Relaxed structures: I-42m Cu2ZnGeSe4(001) on Pnma SrZrO3(010)

1 cell of Cu2ZnGeSe4(001) on 1 of SrZrO3(010), with [100] along [001]; the film is strained by +4.8% and +4.0% in the plane and −5.7% along its normal. The learned potential PET-MAD placed the film on the substrate, for up to three pairs of terminations. DFT then relaxed up to 6 Å on each side of the interface, with the rest of the substrate held and the rest of the film rigid, and the same atoms of each slab alone.

The interface (8 Cu, 4 Ge, 30 O, 16 Se, 10 Sr, 4 Zn and 10 Zr atoms), relaxed in r2SCAN+rVV10:
82
Lattice="5.782 0 0 0 5.8258 0 0 0 53.76" pbc="T T F"
O 3.272 2.736 6.882
O 5.402 5.648 6.881
Sr 3.007 0.238 7.026
Sr 5.671 3.154 7.03
O 1.163 1.737 8.628
O 1.73 4.651 8.627
Zr 0.014 0.02 8.882
Zr 2.879 2.931 8.882
O 4.058 1.171 9.183
O 4.616 4.085 9.184
O 0.414 0.118 10.978
Sr 5.761 2.729 10.993
O 2.478 3.032 10.979
Sr 2.914 5.641 10.992
O 4.118 1.238 12.704
O 4.555 4.151 12.704
Zr 0 0 13.017
Zr 2.891 2.913 13.017
O 1.227 1.675 13.33
O 1.664 4.588 13.33
Sr 2.855 0.178 15.067
O 3.312 2.806 15.067
Sr 0.036 3.091 15.067
O 5.361 5.718 15.067
O 1.227 1.675 16.805
O 1.664 4.588 16.805
Zr 0 0 17.118
Zr 2.891 2.913 17.118
O 4.118 1.238 17.431
O 4.555 4.151 17.431
O 0.42 0.107 19.169
Sr 5.746 2.735 19.169
O 2.47 3.02 19.169
Sr 2.927 5.648 19.169
O 4.125 1.247 20.929
O 4.542 4.164 20.883
Zr 2.878 2.899 21.205
Zr 0.013 5.809 21.203
O 1.22 1.681 21.533
O 1.669 4.595 21.497
Sr 2.88 0.05 23.342
Sr 0.023 3.044 23.339
O 3.277 2.952 23.264
O 5.405 5.685 23.265
O 1.386 1.519 24.871
O 1.516 4.432 25.048
Zr 0 0.058 25.234
Zr 2.896 2.887 25.236
O 4.243 1.356 25.377
O 4.44 4.27 25.476
Cu 4.381 4.345 27.393
Se 0.059 0.099 28.282
Se 2.834 2.843 28.285
Ge 4.334 1.466 29.604
Zn 1.444 4.381 29.668
Se 2.944 0.055 31.02
Se 5.726 2.88 31.019
Cu 1.445 1.468 32.251
Cu 4.337 4.38 32.262
Se 2.854 2.96 33.506
Se 0.037 5.8 33.506
Zn 4.332 1.464 34.887
Ge 1.444 4.378 34.883
Se 0.029 2.963 36.261
Se 2.851 5.795 36.263
Cu 1.442 1.47 37.507
Cu 4.333 4.383 37.514
Se 5.745 0.047 38.757
Se 2.928 2.887 38.757
Ge 4.335 1.464 40.134
Zn 1.441 4.377 40.138
Se 2.92 0.051 41.512
Se 5.742 2.882 41.514
Cu 1.442 1.47 42.764
Cu 4.333 4.383 42.758
Se 2.852 2.957 44.009
Se 0.039 5.805 44.008
Ge 1.443 4.38 45.397
Zn 4.335 1.464 45.454
Se 5.72 3.11 46.812
Se 2.947 5.647 46.814
Cu 1.435 1.459 46.926

The strained slab of I-42m Cu2ZnGeSe4(001) alone (8 Cu, 4 Ge, 16 Se and 4 Zn atoms), relaxed in r2SCAN+rVV10:
32
Lattice="5.782 0 0 0 5.8258 0 0 0 32" pbc="T T F"
Cu 4.339 4.375 6.582
Se 0.068 0.19 6.697
Se 2.835 2.729 6.697
Ge 4.339 1.456 8.109
Zn 1.446 4.369 8.056
Se 2.935 0.031 9.496
Se 5.743 2.883 9.495
Cu 1.45 1.457 10.734
Cu 4.341 4.372 10.748
Se 2.859 2.951 11.998
Se 0.042 5.791 11.998
Zn 4.337 1.455 13.379
Ge 1.449 4.369 13.375
Se 0.034 2.955 14.753
Se 2.856 5.786 14.755
Cu 1.447 1.461 15.999
Cu 4.338 4.374 16.006
Se 5.75 0.038 17.249
Se 2.933 2.878 17.249
Ge 4.34 1.456 18.626
Zn 1.446 4.368 18.63
Se 2.925 0.042 20.004
Se 5.747 2.873 20.006
Cu 1.447 1.461 21.257
Cu 4.338 4.374 21.25
Se 2.856 2.948 22.502
Se 0.044 5.796 22.5
Zn 4.34 1.455 23.946
Ge 1.448 4.371 23.889
Se 5.725 3.101 25.305
Se 2.952 5.639 25.306
Cu 1.44 1.45 25.419

The interface (8 Cu, 4 Ge, 30 O, 16 Se, 10 Sr, 4 Zn and 10 Zr atoms), relaxed in r2SCAN+rVV10:
82
Lattice="5.782 0 0 0 5.8258 0 0 0 53.76" pbc="T T F"
O 4.189 1.306 6.838
O 4.484 4.22 6.833
Zr 5.714 0.023 7.111
Zr 2.957 2.938 7.11
O 1.35 1.535 7.333
O 1.542 4.449 7.335
Sr 2.829 0.134 8.954
Sr 0.061 3.045 8.953
O 3.302 2.832 9.064
O 5.373 5.742 9.064
O 1.225 1.672 10.791
O 1.665 4.585 10.792
Zr 2.884 2.901 11.122
Zr 0.005 5.813 11.123
O 4.118 1.238 11.421
O 4.555 4.151 11.421
O 0.42 0.107 13.159
Sr 5.746 2.735 13.159
O 2.47 3.02 13.159
Sr 2.927 5.648 13.159
O 4.118 1.238 14.897
O 4.555 4.151 14.897
Zr 0 0 15.21
Zr 2.891 2.913 15.21
O 1.227 1.675 15.523
O 1.664 4.588 15.523
Sr 2.855 0.178 17.261
O 3.312 2.806 17.261
Sr 0.036 3.091 17.261
O 5.361 5.718 17.261
O 1.227 1.675 18.998
O 1.664 4.588 18.998
Zr 0 0 19.311
Zr 2.891 2.913 19.311
O 4.118 1.238 19.624
O 4.555 4.151 19.624
O 0.419 0.112 21.348
Sr 5.752 2.722 21.34
O 2.474 3.014 21.367
Sr 2.92 5.651 21.354
O 4.602 4.088 23.107
O 4.076 1.208 23.159
Zr 2.881 2.936 23.407
Zr 0.011 0.015 23.455
O 1.187 1.735 23.72
O 1.744 4.646 23.704
Sr 5.708 3.152 25.336
Sr 2.972 0.241 25.366
O 5.38 5.603 25.388
O 3.271 2.771 25.498
Cu 2.755 3.218 27.277
Se 0.974 1.944 28.243
Se 3.828 5.045 28.285
Zn 5.27 3.433 29.625
Ge 2.349 0.521 29.664
Se 3.751 1.977 31.025
Se 0.915 4.956 31.039
Cu 5.225 0.563 32.28
Cu 2.343 3.468 32.271
Se 0.857 2.05 33.526
Se 3.821 4.891 33.526
Zn 2.334 0.554 34.908
Ge 5.228 3.468 34.904
Se 3.813 2.054 36.282
Se 0.854 4.886 36.284
Cu 5.227 0.56 37.528
Cu 2.336 3.473 37.534
Se 0.93 1.978 38.777
Se 3.747 4.963 38.777
Ge 2.337 0.555 40.155
Zn 5.225 3.467 40.159
Se 3.745 1.973 41.535
Se 0.923 4.967 41.533
Cu 5.227 0.56 42.785
Cu 2.336 3.473 42.779
Se 0.854 2.047 44.03
Se 3.823 4.895 44.028
Ge 5.228 3.471 45.417
Zn 2.337 0.555 45.474
Se 3.723 2.201 46.833
Se 0.949 4.738 46.835
Cu 5.219 0.55 46.947
